Relaxed structures from a DFT study of cyclo[CCCCCH(O)CH] adsorbed on Mo(110)

They can include metastable forms and reference structures, such as a clean host or a free molecule. Learned potentials proposed many of the starting structures, and made any amorphous part.

A slab (C6H2Mo64O), relaxed in rev-vdW-DF2 with the first 32 atoms held:
73
Lattice="10.9074 0 0 -3.6358 10.2836 0 0 0 22.5" pbc="T T F"
Mo 0 0 6
Mo 2.727 0 6
Mo 5.454 0 6
Mo 8.181 0 6
Mo -0.909 2.571 6
Mo 1.818 2.571 6
Mo 4.545 2.571 6
Mo 7.272 2.571 6
Mo -1.818 5.142 6
Mo 0.909 5.142 6
Mo 3.636 5.142 6
Mo 6.363 5.142 6
Mo -2.727 7.713 6
Mo 0 7.713 6
Mo 2.727 7.713 6
Mo 5.454 7.713 6
Mo 0.909 1.285 8.226
Mo 3.636 1.285 8.226
Mo 6.363 1.285 8.226
Mo 9.089 1.285 8.226
Mo 0 3.856 8.226
Mo 2.727 3.856 8.226
Mo 5.454 3.856 8.226
Mo 8.181 3.856 8.226
Mo -0.909 6.427 8.226
Mo 1.818 6.427 8.226
Mo 4.545 6.427 8.226
Mo 7.272 6.427 8.226
Mo -1.818 8.998 8.226
Mo 0.909 8.998 8.226
Mo 3.636 8.998 8.226
Mo 6.363 8.998 8.226
Mo 2.723 0.004 10.445
Mo 8.202 0.033 10.438
Mo 6.371 5.138 10.447
Mo 8.171 7.714 10.449
Mo 10.9 0.007 10.48
Mo -0.906 2.595 10.472
Mo 1.812 2.571 10.467
Mo 4.542 2.575 10.452
Mo 7.272 2.572 10.468
Mo -1.816 5.139 10.467
Mo 0.904 5.131 10.473
Mo 3.633 5.138 10.483
Mo -0.007 7.7 10.45
Mo 2.706 7.692 10.451
Mo 5.465 7.702 10.458
Mo 1.835 10.274 10.486
Mo 3.755 8.919 12.55
Mo 0.915 1.302 12.583
Mo 3.592 1.334 12.595
Mo 5.478 3.816 12.622
Mo 8.187 3.829 12.603
Mo 0.018 3.889 12.619
Mo 2.718 3.885 12.611
Mo 4.58 6.308 12.649
Mo -0.893 6.441 12.581
Mo 7.246 6.448 12.597
Mo -1.801 9.01 12.617
Mo 6.301 1.342 12.726
Mo 9.044 1.291 12.689
Mo 1.854 6.499 12.721
Mo 6.484 9.023 12.707
Mo 0.791 9.059 12.666
C 2.256 8.248 14.059
C 2.321 9.714 14.07
C 7.159 0.139 14.258
C 3.511 7.542 14.251
O 9.554 0.017 14.365
C 4.652 8.317 14.661
H 5.57 7.787 14.95
C 4.684 9.822 15
H 4.746 10.075 16.074

A slab (C6H2Mo64O), relaxed in rev-vdW-DF2 with the first 32 atoms held:
73
Lattice="10.9074 0 0 -3.6358 10.2836 0 0 0 22.5" pbc="T T F"
Mo 0 0 6
Mo 2.727 0 6
Mo 5.454 0 6
Mo 8.181 0 6
Mo -0.909 2.571 6
Mo 1.818 2.571 6
Mo 4.545 2.571 6
Mo 7.272 2.571 6
Mo -1.818 5.142 6
Mo 0.909 5.142 6
Mo 3.636 5.142 6
Mo 6.363 5.142 6
Mo -2.727 7.713 6
Mo 0 7.713 6
Mo 2.727 7.713 6
Mo 5.454 7.713 6
Mo 0.909 1.285 8.226
Mo 3.636 1.285 8.226
Mo 6.363 1.285 8.226
Mo 9.089 1.285 8.226
Mo 0 3.856 8.226
Mo 2.727 3.856 8.226
Mo 5.454 3.856 8.226
Mo 8.181 3.856 8.226
Mo -0.909 6.427 8.226
Mo 1.818 6.427 8.226
Mo 4.545 6.427 8.226
Mo 7.272 6.427 8.226
Mo -1.818 8.998 8.226
Mo 0.909 8.998 8.226
Mo 3.636 8.998 8.226
Mo 6.363 8.998 8.226
Mo 0.88 5.098 10.408
Mo 2.77 7.761 10.4
Mo 5.45 0.005 10.463
Mo 8.196 0.026 10.471
Mo 10.905 0.001 10.468
Mo 1.803 2.558 10.464
Mo 4.547 2.572 10.47
Mo 7.271 2.572 10.461
Mo 9.986 2.56 10.48
Mo 3.663 5.123 10.475
Mo 6.342 5.146 10.483
Mo 9.08 5.146 10.473
Mo 0.002 7.709 10.485
Mo 5.461 7.728 10.454
Mo 8.17 7.716 10.465
Mo -0.91 10.282 10.465
Mo 1.844 6.369 12.38
Mo 3.632 1.227 12.63
Mo 0.9 1.325 12.609
Mo 6.318 1.281 12.597
Mo 9.09 1.304 12.608
Mo 8.175 3.897 12.602
Mo 7.263 6.455 12.621
Mo -1.889 9.039 12.606
Mo 6.315 8.995 12.609
Mo 2.747 3.762 12.694
Mo 5.495 3.793 12.661
Mo 0.034 3.94 12.704
Mo -0.982 6.503 12.723
Mo 3.574 8.877 12.656
Mo 0.82 9.043 12.739
Mo 4.596 6.455 12.755
O 4.134 4.832 14.077
C 0.57 5.782 14.08
C 0.721 7.24 14.063
C 2.056 7.791 14.103
C 1.782 5.01 14.154
C 3.24 7.044 14.62
C 3.021 5.528 14.864
H 3.826 7.528 15.416
H 3.167 5.202 15.909

A slab (C6H2Mo64O), relaxed in rev-vdW-DF2 with the first 32 atoms held:
73
Lattice="10.9074 0 0 -3.6358 10.2836 0 0 0 22.5" pbc="T T F"
Mo 0 0 6
Mo 2.727 0 6
Mo 5.454 0 6
Mo 8.181 0 6
Mo -0.909 2.571 6
Mo 1.818 2.571 6
Mo 4.545 2.571 6
Mo 7.272 2.571 6
Mo -1.818 5.142 6
Mo 0.909 5.142 6
Mo 3.636 5.142 6
Mo 6.363 5.142 6
Mo -2.727 7.713 6
Mo 0 7.713 6
Mo 2.727 7.713 6
Mo 5.454 7.713 6
Mo 0.909 1.285 8.226
Mo 3.636 1.285 8.226
Mo 6.363 1.285 8.226
Mo 9.089 1.285 8.226
Mo 0 3.856 8.226
Mo 2.727 3.856 8.226
Mo 5.454 3.856 8.226
Mo 8.181 3.856 8.226
Mo -0.909 6.427 8.226
Mo 1.818 6.427 8.226
Mo 4.545 6.427 8.226
Mo 7.272 6.427 8.226
Mo -1.818 8.998 8.226
Mo 0.909 8.998 8.226
Mo 3.636 8.998 8.226
Mo 6.363 8.998 8.226
Mo 0.023 0.039 10.409
Mo 2.74 0.019 10.435
Mo 6.354 5.127 10.45
Mo 5.436 7.675 10.435
Mo 5.45 0.004 10.459
Mo 1.824 2.594 10.474
Mo 4.545 2.57 10.468
Mo 7.279 2.568 10.469
Mo 9.977 2.581 10.461
Mo 0.9 5.148 10.464
Mo 3.619 5.13 10.468
Mo -1.814 5.151 10.467
Mo -2.712 7.72 10.483
Mo -0.022 7.723 10.477
Mo 2.716 7.71 10.456
Mo 4.561 10.275 10.506
Mo 6.435 9.056 12.52
Mo 0.899 1.268 12.551
Mo 3.61 1.268 12.603
Mo 6.308 1.339 12.618
Mo 8.186 3.803 12.639
Mo -0.048 3.888 12.607
Mo 2.738 3.897 12.601
Mo 5.445 3.876 12.594
Mo 1.803 6.46 12.589
Mo 0.885 9.03 12.62
Mo 7.274 6.318 12.655
Mo -0.879 6.365 12.68
Mo 4.591 6.495 12.691
Mo -1.762 8.995 12.694
Mo 3.513 9.066 12.69
Mo 9.044 1.349 12.797
C 5.004 8.254 14.038
O -2.309 7.416 14.094
C 6.205 7.473 14.124
C 5.063 9.714 14.134
C 9.976 0.044 14.316
C 7.504 9.489 14.583
C 7.422 7.983 14.88
H -2.486 9.972 14.964
H 7.568 7.639 15.918

A slab (C6H2Mo64O), relaxed in rev-vdW-DF2 with the first 32 atoms held:
73
Lattice="10.9074 0 0 -3.6358 10.2836 0 0 0 22.5" pbc="T T F"
Mo 0 0 6
Mo 2.727 0 6
Mo 5.454 0 6
Mo 8.181 0 6
Mo -0.909 2.571 6
Mo 1.818 2.571 6
Mo 4.545 2.571 6
Mo 7.272 2.571 6
Mo -1.818 5.142 6
Mo 0.909 5.142 6
Mo 3.636 5.142 6
Mo 6.363 5.142 6
Mo -2.727 7.713 6
Mo 0 7.713 6
Mo 2.727 7.713 6
Mo 5.454 7.713 6
Mo 0.909 1.285 8.226
Mo 3.636 1.285 8.226
Mo 6.363 1.285 8.226
Mo 9.089 1.285 8.226
Mo 0 3.856 8.226
Mo 2.727 3.856 8.226
Mo 5.454 3.856 8.226
Mo 8.181 3.856 8.226
Mo -0.909 6.427 8.226
Mo 1.818 6.427 8.226
Mo 4.545 6.427 8.226
Mo 7.272 6.427 8.226
Mo -1.818 8.998 8.226
Mo 0.909 8.998 8.226
Mo 3.636 8.998 8.226
Mo 6.363 8.998 8.226
Mo 7.276 2.564 10.448
Mo 3.609 5.108 10.415
Mo 5.476 7.761 10.428
Mo 0.023 0.016 10.467
Mo 2.734 0.003 10.469
Mo 8.189 0.003 10.466
Mo -0.908 2.574 10.47
Mo 1.809 2.566 10.479
Mo 4.545 2.554 10.458
Mo 0.891 5.146 10.48
Mo 6.385 5.116 10.466
Mo 9.081 5.151 10.474
Mo -2.723 7.716 10.455
Mo -0.016 7.722 10.457
Mo 2.699 7.715 10.472
Mo 1.83 10.274 10.47
Mo 4.515 6.371 12.399
Mo 0.937 1.332 12.601
Mo 3.647 1.321 12.598
Mo 6.37 1.278 12.64
Mo 9.075 1.309 12.573
Mo 8.248 3.824 12.617
Mo 0.038 3.877 12.624
Mo -0.95 6.445 12.623
Mo -1.855 8.992 12.614
Mo 0.876 9.027 12.62
Mo 5.598 3.734 12.709
Mo 2.785 3.965 12.69
Mo 1.673 6.515 12.713
Mo 6.412 8.92 12.68
Mo 7.21 6.429 12.763
Mo 3.59 9.023 12.757
C 4.337 4.9 14.031
C 5.671 5.457 14.139
C 3.207 5.822 14.079
C 3.529 7.225 14.151
O 5.039 9.012 14.309
C 5.973 6.754 14.729
C 4.765 7.707 14.926
H 6.726 6.813 15.528
H 4.57 7.896 15.997

A slab (C6H2Mo64O), relaxed in rev-vdW-DF2 with the first 32 atoms held:
73
Lattice="10.9074 0 0 -3.6358 10.2836 0 0 0 22.5" pbc="T T F"
Mo 0 0 6
Mo 2.727 0 6
Mo 5.454 0 6
Mo 8.181 0 6
Mo -0.909 2.571 6
Mo 1.818 2.571 6
Mo 4.545 2.571 6
Mo 7.272 2.571 6
Mo -1.818 5.142 6
Mo 0.909 5.142 6
Mo 3.636 5.142 6
Mo 6.363 5.142 6
Mo -2.727 7.713 6
Mo 0 7.713 6
Mo 2.727 7.713 6
Mo 5.454 7.713 6
Mo 0.909 1.285 8.226
Mo 3.636 1.285 8.226
Mo 6.363 1.285 8.226
Mo 9.089 1.285 8.226
Mo 0 3.856 8.226
Mo 2.727 3.856 8.226
Mo 5.454 3.856 8.226
Mo 8.181 3.856 8.226
Mo -0.909 6.427 8.226
Mo 1.818 6.427 8.226
Mo 4.545 6.427 8.226
Mo 7.272 6.427 8.226
Mo -1.818 8.998 8.226
Mo 0.909 8.998 8.226
Mo 3.636 8.998 8.226
Mo 6.363 8.998 8.226
Mo -0.887 2.62 10.428
Mo -2.722 7.706 10.448
Mo 4.518 10.25 10.416
Mo 2.719 0.009 10.475
Mo 5.437 0.004 10.481
Mo 1.822 2.574 10.455
Mo 4.529 2.58 10.457
Mo 7.244 2.574 10.472
Mo -1.809 5.145 10.465
Mo 3.643 5.145 10.469
Mo 6.375 5.132 10.47
Mo 0.932 5.157 10.467
Mo 0.001 7.716 10.471
Mo 2.718 7.708 10.479
Mo 5.454 7.696 10.459
Mo -3.613 10.258 10.466
Mo 9.061 1.23 12.4
Mo 3.595 1.304 12.622
Mo 2.69 3.851 12.614
Mo 5.421 3.884 12.62
Mo 7.279 6.421 12.64
Mo -0.924 6.45 12.573
Mo 1.846 6.474 12.602
Mo 4.556 6.463 12.598
Mo -1.75 8.965 12.617
Mo 0.949 9.019 12.625
Mo 6.22 1.373 12.713
Mo 0.049 3.777 12.681
Mo 6.506 8.876 12.71
Mo 3.694 9.107 12.692
Mo 0.848 1.288 12.763
Mo 8.134 3.881 12.755
C 5.249 10.043 14.032
C 10.218 0.318 14.138
C 7.754 0.68 14.079
C 8.073 2.083 14.149
O -1.325 3.872 14.308
C -0.389 1.616 14.728
C 9.309 2.567 14.924
H 0.364 1.678 15.528
H 9.114 2.756 15.996
